Relaxed structures: amorphous As41Ge27Te20S12

A learned potential made each cell by melting and quenching, and DFT then relaxed it at 0 K.

A cell of the glass, with its volume free (As40Ge27S12Te20), relaxed in r2SCAN+rVV10:
99
Lattice="13.9362 0 0 0 13.9362 0 0 0 13.9362" pbc="T T T"
As 13.427 0.848 0.122
As 4.696 10.749 0.45
As 13.355 4.641 0.522
As 1.932 7.541 0.544
As 13.431 7.121 0.647
S 11.327 11.57 0.595
Te 9.932 3.455 0.704
S 8.612 13.886 0.977
As 1.794 4.183 1.144
Te 9.825 7.658 1.132
Ge 0.958 13.104 1.331
Ge 6.395 0.206 1.428
S 2.9 0.432 1.445
As 6.981 10.718 1.483
Ge 1.671 9.741 1.641
Te 5.895 2.768 1.887
As 11.899 1.177 2.024
Ge 6.248 8.372 2.005
As 2.767 6.161 2.452
Ge 11.868 12.654 2.537
Ge 2.134 2.157 2.669
As 3.587 10.811 2.708
Te 7.514 6.298 3.095
As 13.084 7.314 3.063
As 13.717 9.707 3.214
Te 6.321 12.477 3.441
Ge 10.516 6.365 3.505
As 4.217 8.538 3.47
Ge 9.144 9.701 3.556
Ge 0.203 12.553 3.672
Te 13.798 1.37 3.91
As 0.853 5.844 4.056
Te 8.913 1.797 4.175
Te 10.091 12.097 4.317
Ge 5.445 3.164 4.452
As 3.059 2.823 4.898
Te 5.515 5.727 4.968
S 10.376 8.202 5.021
Te 3.458 0.277 5.28
Ge 0.828 9.456 5.431
Te 7.485 10.202 5.748
As 10.922 2.385 5.823
Ge 4.902 9.283 5.787
As 1.74 7.188 5.925
Ge 12.728 12.348 6.097
As 7.972 0.391 6.222
As 9.872 4.568 6.34
Te 2.869 10.929 6.325
Ge 8.417 7.656 6.368
Ge 6.692 2.459 6.521
S 12.962 10.06 6.602
S 7.978 4.08 7.504
S 0.467 13.268 7.587
As 9.805 1.216 7.713
As 3.272 0.685 7.913
S 13.102 3.338 7.911
As 5.228 7.986 7.925
As 10.818 12.93 7.89
Ge 0.602 6.854 8.166
Te 4.763 2.818 8.269
Ge 11.383 4.742 8.351
S 12.28 6.814 8.359
As 4.78 12.712 8.59
Ge 8.703 8.658 8.771
As 6.598 9.971 8.817
As 1.026 9.179 8.927
Ge 12.842 13.602 9.131
As 2.353 5.427 9.282
As 3.468 9.011 9.36
Ge 13.139 2.038 9.771
Ge 9.065 12.194 9.755
Te 10.553 10.013 10.091
As 6.099 0.108 10.302
As 10.074 4.096 10.381
S 1.305 1.945 10.541
Te 3.092 12.19 10.517
Te 6.35 5.444 10.835
Ge 8.186 7.307 10.75
As 3.177 7.121 10.929
Te 13.494 12.044 11.145
Ge 1.481 4.083 11.176
As 5.84 10.081 11.201
Te 10.204 0.28 11.482
As 10.305 6.292 11.51
Te 0.961 8.489 11.472
As 11.924 3.048 11.652
As 7.028 12.191 11.708
As 4.074 0.376 11.789
As 13.328 5.053 12.021
S 6.752 2.026 12.526
As 7.606 8.929 12.55
Te 3.332 3.874 13.045
Ge 12.032 13.067 13.02
Ge 8.663 1.518 13.338
As 6.586 5.372 13.439
Ge 5.322 12.969 13.44
Ge 9.074 5.631 13.526
As 5.72 7.666 13.589
S 1.294 11.303 13.933

A cell of the glass, with its volume free (As42Ge27S12Te20), relaxed in r2SCAN+rVV10:
101
Lattice="14.0356 0 0 0 14.0356 0 0 0 14.0356" pbc="T T T"
As 13.119 5.844 0.07
Te 11.276 12.113 0.101
Ge 6.9 8.362 0.221
Te 9.876 2.873 0.253
Ge 5.123 1.028 0.638
As 8.204 6.319 0.554
As 13.513 11.187 1.113
As 2.482 6.193 1.727
Te 2.31 3.53 1.762
As 9.768 13.225 1.909
As 0.109 6.86 2.018
As 9.818 7.452 2.054
Ge 5.953 9.632 2.185
S 6.877 11.711 2.233
Te 2.049 13.964 2.164
Te 3.362 9.992 2.324
As 11.043 5.298 2.405
Ge 8.498 3.028 2.522
As 6.504 4.462 2.674
Ge 0.089 9.319 2.832
Ge 13.904 12.751 2.968
As 8.885 11.192 3.145
Te 11.753 0.377 3.335
S 7.658 1.07 3.252
Ge 5.604 2.108 3.39
S 11.94 9.365 3.476
As 12.903 5.755 3.93
As 3.328 5.968 4.056
Ge 8.46 7.3 4.095
As 9.927 3.97 4.281
As 1.827 4.002 4.374
As 6.268 8.446 4.361
As 7.789 5.078 4.777
Ge 11.936 7.755 5.021
Te 1.896 7.956 5.004
Ge 4.919 13.651 5.116
Te 0.426 11.701 5.318
As 8.347 12.182 5.365
S 2.756 0.541 5.58
S 9.795 7.95 5.79
As 6.713 10.293 5.934
Ge 3.211 2.701 6.01
As 5.683 2.881 6.015
Ge 11.435 13.842 5.991
As 4.421 11.227 6.075
As 10.651 11.464 6.053
As 13.784 13.868 6.723
S 5.182 6.383 7.122
Te 6.281 0.681 7.212
Te 12.995 8.599 7.224
Te 0.135 4.832 7.268
As 10.149 1.49 7.355
Ge 1.335 7.298 7.608
Ge 6.183 4.487 7.86
Te 8.698 5.105 7.944
As 7.619 9.292 8.054
Ge 2.192 3.466 8.214
As 10.689 11.541 8.498
Ge 4.407 11.067 8.554
Ge 12.959 12.488 8.619
As 9.336 13.621 8.749
Ge 5.756 7.764 8.831
As 3.249 0.371 8.899
As 11.672 2.703 8.907
S 3.857 8.932 9.146
Te 0.694 10.626 9.108
As 1.155 1.568 9.38
Te 6.888 11.434 9.358
Te 11.273 6.864 9.517
As 3.279 5.16 9.717
Ge 9.627 3.721 9.978
Ge 13.429 5.114 9.982
As 5.451 4.119 10.181
As 3.088 12.358 10.209
S 0.618 7.094 10.431
As 8.045 1.944 10.628
S 13.156 13.411 10.647
As 6.579 6.294 10.764
As 4.687 0.12 10.914
Ge 11.845 1.191 10.863
As 9.636 0.116 11.109
Ge 12.875 8.16 11.306
S 8.973 8.678 11.447
As 10.818 5.17 11.603
As 13.882 10.444 11.605
Ge 1.533 2.082 11.751
Ge 5.809 9.934 11.759
Te 2.109 4.592 12.002
Te 1.874 9.075 12.566
Te 4.972 7.209 12.735
As 3.219 0.588 12.824
Ge 9.769 7.022 12.796
Te 13.211 2.045 12.968
Ge 7.702 2.174 13.048
As 8.059 10.093 12.967
S 5.043 11.5 13.329
S 7.019 0.136 13.607
As 11.98 7.917 13.612
Te 5.625 3.518 13.774
As 1.471 12.979 13.794
Ge 2.967 10.997 13.948

A cell of the glass, with its volume free (As40Ge27S12Te20), relaxed in r2SCAN+rVV10:
99
Lattice="14.0011 0 0 0 14.0011 0 0 0 14.0011" pbc="T T T"
S 3.857 0.703 0.14
As 2.566 11.32 0.055
Ge 7.472 13.502 0.31
Te 13.605 0.273 0.388
Ge 10.356 7.208 0.518
Te 13.529 4.514 0.731
Te 9.69 12.155 0.683
Te 3.966 4.256 0.763
S 8.451 8.409 0.751
Te 12.116 9.116 1.099
As 7.528 1.799 1.17
S 7.659 5.085 1.17
Ge 3.346 9.317 1.215
As 9.897 4.853 1.336
Ge 5.122 2.013 1.444
Te 1.559 7.444 1.357
As 6.025 11.835 1.363
Ge 3.81 12.884 1.45
Ge 7.428 7.067 2.253
Ge 0.937 1.119 2.469
As 5.007 7.018 2.537
Te 0.62 11.269 2.451
Ge 2.338 3.324 2.614
As 11.181 1.286 2.772
Ge 10.1 13.072 3.063
As 10.933 9.36 3.385
Ge 0.963 8.889 3.472
As 4.491 9.267 3.492
As 2.597 13.542 3.518
Ge 9.643 5.145 3.799
Te 4.193 1.766 3.921
S 1.432 4.786 4.066
As 11.775 11.563 4.16
S 8.23 3.444 4.327
Te 13.189 0.878 4.4
As 5.194 5.402 4.365
As 8.638 7.288 4.39
As 8.095 13.675 4.397
Ge 10.115 2.281 4.762
Te 12.762 7.904 4.86
Te 7.427 11.18 4.894
Te 11.806 4.279 4.973
As 2.762 8.587 5.104
Ge 2.98 6.061 5.193
As 4.967 12.095 5.288
Ge 6.863 6.469 5.852
As 9.764 0.332 6.191
Ge 10.93 11.207 6.469
As 6.192 8.61 6.891
As 5.579 13.86 6.938
As 3.216 0.61 7.043
Ge 0.057 4.277 6.975
S 5.735 3.178 7.225
Ge 11.73 8.98 7.161
As 3.989 10.891 7.25
As 2.033 12.408 7.199
S 12.588 12.415 7.375
Ge 7.244 4.764 7.613
Te 2.734 5.076 7.693
Te 9.936 7.244 7.809
As 8.881 11.522 7.852
Te 13.939 1.864 8.094
As 8.496 1.161 8.191
Te 9.522 3.579 8.186
Ge 8.184 9.124 8.319
As 1.084 9.115 8.396
As 4.707 7.731 8.627
S 13.096 5.718 8.656
As 5.506 12.181 8.809
Ge 1.055 6.67 9.073
As 3.575 1.307 9.346
As 12.819 9.12 9.355
Ge 12.353 11.565 9.429
Ge 5.859 2.481 9.5
Ge 6.163 5.916 9.528
As 10.485 0.453 9.59
Ge 1.997 12.164 9.677
Ge 1.662 3.007 9.862
As 9.995 12.034 10.054
S 2.081 9.949 10.251
As 5.223 9.423 10.365
S 4.878 4.376 10.531
As 4.052 13.215 10.542
As 7.651 9.189 10.731
Te 13.871 13.019 10.933
S 12.544 3.348 11.439
As 7.263 6.844 11.505
Te 1.395 6.411 11.651
As 7.393 0.129 11.901
As 9.793 0.864 11.93
Te 10.883 6.9 11.94
S 1.814 2.108 12.018
Te 9.069 3.397 12.012
As 4.866 7.545 11.996
Ge 13.014 5.419 12.291
As 6.804 2.396 12.807
Ge 13.91 2.515 13.045
As 5.122 11.157 13.138
As 5.442 8.89 13.951

A cell of the glass, with its volume free (As42Ge27S12Te20), relaxed in r2SCAN+rVV10:
101
Lattice="14.0075 0 0 0 14.0075 0 0 0 14.0075" pbc="T T T"
Te 4.721 1.79 0.114
As 10.62 2.689 0.096
Ge 13.382 10.209 0.098
Ge 3.637 11.098 0.298
Te 2.874 5.868 0.361
Ge 5.307 12.929 0.652
As 12.239 4.449 0.865
Te 7.043 5.218 0.865
As 11.981 8.327 0.898
As 10.725 12.314 0.947
S 8.218 8.919 1.082
Te 1.699 12.869 1.214
Ge 10.211 9.913 1.529
Te 3.89 8.946 1.723
As 8.143 0.644 2.098
Te 13.738 2.742 2.137
As 0.344 10.865 2.29
S 0.335 6.591 2.484
As 9.585 2.484 3.028
As 6.152 1.8 3.143
Te 12.371 12.362 3.053
As 7.514 3.878 3.167
As 12.988 8.246 3.191
Ge 7.475 9.143 3.202
As 5.174 12.565 3.253
Te 3.836 4.959 3.515
S 8.672 12.966 3.539
Ge 5.183 10.142 3.605
Ge 2.79 13.245 3.654
S 7.02 7.124 3.918
As 10.787 7.185 3.892
S 2.702 1.401 4.191
Te 9.98 9.734 4.203
Ge 12.367 3.605 4.268
Ge 1.774 6.252 4.265
As 2.071 8.614 5.005
Ge 6.952 13.183 5.004
Te 1.342 11.885 5.327
As 9.183 2.074 5.444
As 6.736 1.58 5.536
Te 12.769 1.369 5.746
As 4.298 9.406 5.73
Te 0.106 5.016 5.892
Ge 1.332 1.429 6.037
Ge 6.261 7.752 6.049
As 8.739 4.447 6.164
Te 5.119 5.383 6.415
Ge 10.98 6.947 6.355
S 7.311 11.422 6.402
S 10.795 4.825 7.099
As 2.209 3.415 7.231
As 9.256 8.526 7.194
As 4.278 13.7 7.168
Ge 1.397 8.192 7.34
As 1.837 13.435 7.346
Te 11.736 12.033 7.405
As 12.907 7.949 7.543
Te 4.41 2.065 8.216
As 7.527 3.595 8.155
Ge 11.222 9.653 8.265
Ge 7.216 12.206 8.544
S 8.483 0.072 8.562
As 6.445 5.666 8.826
As 1.812 6.377 8.935
Te 1.284 10.341 8.927
Te 4.883 8.887 9.047
Ge 8.377 7.173 9.063
As 4.886 12.557 9.29
As 0.952 3.3 9.39
Te 11.243 2.161 9.67
As 13.506 6.762 9.654
Te 0.532 0.653 9.945
Ge 9.18 3.834 9.898
As 10.332 6.016 10.041
As 12.11 12.291 10.103
Ge 10.038 13.756 10.225
Ge 7.11 8.853 10.399
As 8.303 11.024 10.404
As 5.66 0.505 10.61
Ge 13.742 9.066 10.625
As 11.388 9.99 10.724
As 4.456 4.794 11.065
Ge 2.71 3.019 11.167
Ge 4.115 8.457 11.506
S 7.792 3.41 11.605
As 2.669 6.413 11.657
As 3.582 0.73 11.946
Ge 7.223 12.799 11.877
As 2.758 10.509 12.078
S 9.124 0.023 12.24
Ge 12.155 2.66 12.154
S 6.2 8.209 12.375
As 13.968 1.038 12.511
Te 9.953 6.633 12.547
As 13.448 4.717 12.632
As 0.985 8.927 12.783
As 1.259 3.111 13.202
As 12.304 12.127 13.163
Ge 8.976 4.32 13.258
Ge 4.762 4.354 13.485
S 7.117 11.788 13.877

A cell of the glass, with its volume free (As40Ge27S12Te20), relaxed in r2SCAN+rVV10:
99
Lattice="13.9005 0 0 0 13.9005 0 0 0 13.9005" pbc="T T T"
As 3.577 12.98 0.134
Ge 13.896 9.395 0.382
S 13.765 11.607 0.35
As 8.495 1.921 0.57
Ge 12.171 6.358 0.721
Ge 7.346 12.216 0.721
As 4.212 6.363 0.771
S 8.457 10.246 0.796
Ge 10.879 2.717 0.943
As 5.229 4.137 0.877
Te 0.71 5.491 0.959
Te 1.495 2.251 1.121
Ge 11.644 12.189 1.195
As 4.795 9.67 1.37
As 7.075 8.721 1.71
As 5.164 12.015 1.856
As 2.282 13.803 2.104
As 8.654 13.882 2.079
Ge 3.536 3.339 2.484
S 0.33 8.532 2.455
Ge 11.427 6.813 3.086
As 4.242 1.065 3.186
Ge 11.563 3.595 3.221
As 4.984 6.603 3.174
Te 12.557 0.028 3.264
As 0.032 4.429 3.264
As 11.708 10.674 3.347
S 9.935 5.157 3.423
Ge 6.827 0.826 3.515
As 3.85 8.827 3.541
As 3.01 5.324 3.948
Te 7.036 3.349 4.025
Te 10.008 8.792 3.958
Ge 13.712 9.616 4.484
Te 7.398 11.306 4.531
Te 1.768 11.474 4.54
As 13.35 6.426 4.57
As 10.789 12.493 4.72
Ge 5.229 9.952 5.304
Te 1.567 2.242 5.408
S 11.712 2.877 5.42
As 3.798 0.931 5.597
As 6.751 13.565 5.69
Ge 0.187 13.301 5.77
Ge 5.332 2.908 6.007
Ge 12.406 4.89 6.258
As 9.047 0.33 6.422
Te 4.017 5.105 6.375
S 6.174 8.368 6.591
As 12.199 11.845 6.616
As 3.821 11.326 6.874
Te 1.885 7.681 7.025
S 8.769 6.615 7.147
As 8.74 2.661 7.224
As 9.376 10.568 7.474
Ge 10.88 6.16 7.793
As 0.142 9.464 7.815
Ge 1.122 2.071 8.114
As 6.476 2.331 8.118
Ge 7.162 9.686 8.142
Te 0.05 4.682 8.292
As 3.535 9.313 8.355
Te 1.567 13.137 8.362
As 8.993 12.844 8.51
Ge 11.469 13.135 8.617
Te 5.674 11.722 8.807
As 12.158 1.621 8.886
As 12.247 8.056 9.019
As 5.902 4.541 9.107
Ge 7.947 5.926 9.184
S 3.162 2.572 9.299
Ge 9.788 2.349 9.532
Ge 10.537 9.804 9.552
As 1.609 10.176 9.688
Te 10.316 4.973 10.083
Ge 7.426 8.208 10.092
Te 12.038 11.596 10.697
As 7.423 1.572 10.811
Ge 2.449 3.819 10.949
Te 3.36 6.251 11.011
Ge 13.328 1.567 11.112
Te 1.189 13.577 11.132
As 13.035 7.064 11.233
Ge 1.401 8.137 11.171
S 9.275 8.875 11.164
Ge 6.261 3.69 11.443
As 5.653 13.785 11.507
S 0.354 3.609 11.632
Te 5.528 8.941 11.728
As 7.694 12.581 12.228
As 9.149 0.747 12.385
As 4.214 3.03 12.798
Te 7.81 5.364 12.773
As 11.968 8.314 13.106
S 1.92 8.901 13.23
Te 12.464 0.945 13.571
As 5.224 0.911 13.669
S 11.006 4.662 13.663
Ge 6.266 7.32 13.66

A cell of the glass, with its volume free (As42Ge27S12Te20), relaxed in r2SCAN+rVV10:
101
Lattice="14.0832 0 0 0 14.0832 0 0 0 14.0832" pbc="T T T"
As 11.437 1.14 0.044
As 7.889 8.77 0.25
Ge 1.79 1.957 0.323
Te 0.176 9.021 0.348
As 10.777 11.053 0.584
S 2.852 3.875 0.717
Ge 9.914 13.344 0.658
Te 4.034 7.25 0.769
As 13.867 6.527 0.945
Ge 11.45 6.845 1.076
Ge 0.234 13.114 1.138
S 5.477 11.107 1.234
As 2.504 12.103 1.196
Te 6.685 3.132 1.398
Ge 8.09 5.284 1.48
Ge 5.904 8.885 1.626
As 10.477 4.642 1.667
As 12.337 1.844 2.273
As 0.603 1.139 2.357
S 10.721 8.423 2.516
As 12.568 11.923 2.482
Te 5.809 0.156 2.596
Ge 3.574 4.636 2.827
As 9.193 13.821 2.961
Ge 1.976 10.791 3.223
As 3.283 0.409 3.273
S 7.52 6.466 3.308
S 1.408 5.31 3.529
Ge 7.458 2.009 3.749
Ge 11.567 13.979 3.662
As 13.723 10.13 3.806
As 8.572 11.567 3.859
As 11.122 5.268 4.003
Ge 9.563 7.131 3.982
Te 3.151 8.596 3.961
As 5.668 9.293 4.071
Ge 5.964 11.837 4.204
Ge 3.451 2.575 4.474
Te 3.131 12.441 4.971
As 0.388 13.474 5.558
Te 9.755 3.748 5.694
Ge 1.758 5.47 5.679
As 13.111 3.06 5.776
Te 9.135 8.69 5.989
Ge 13.937 11.174 6.054
Te 5.43 2.294 6.174
Ge 6.507 7.982 6.228
As 11.412 13.824 6.152
As 8.937 0.309 6.292
As 8.609 11.984 6.338
Te 1.622 2.949 6.503
As 3.815 6.359 6.63
As 6.182 12.293 6.633
As 5.84 4.895 6.766
Te 0.005 7.027 6.796
S 1.651 10.215 7.085
Ge 12.756 4.905 7.437
As 12.319 1.562 7.573
As 11.913 11.046 7.559
Te 5.532 10.011 7.685
As 10.365 5.298 7.788
Ge 0.271 0.132 7.868
Ge 8.436 0.692 8.678
Te 11.692 8.681 8.819
As 2.496 0.643 8.856
S 7.964 2.861 8.855
As 3.178 6.238 9.012
As 5.234 4.779 9.2
Ge 1.507 11.052 9.17
Ge 10.241 3.231 9.344
Te 13.266 12.308 9.436
S 13.472 4.139 9.462
Te 6.861 6.828 9.647
S 6.893 13.419 9.59
Ge 1.592 4.491 10.008
As 3.251 12.641 9.985
Te 10.423 0.271 10.335
As 13.652 8.011 10.48
S 1.545 9.367 10.574
Te 8.554 10.102 10.723
Ge 2.022 2.135 10.79
Ge 8.472 12.705 11.064
As 5.117 7.832 11.348
Ge 11.85 6.06 11.44
Te 4.433 1.989 11.759
Te 10.053 4.208 11.826
S 1.471 5.8 11.893
As 2.016 12.876 12.129
Ge 6.604 9.551 12.377
As 0.188 2.124 12.537
Ge 12.582 9.165 12.455
As 11.555 11.393 12.494
As 13.676 5.122 12.994
As 5.414 6.045 12.995
S 10.898 7.648 13.043
As 5.232 11.527 13.115
As 13.271 13.905 13.054
As 2.792 10.759 13.194
As 7.811 6.512 13.448
Te 7.699 13.578 13.408
As 3.555 0.303 13.536
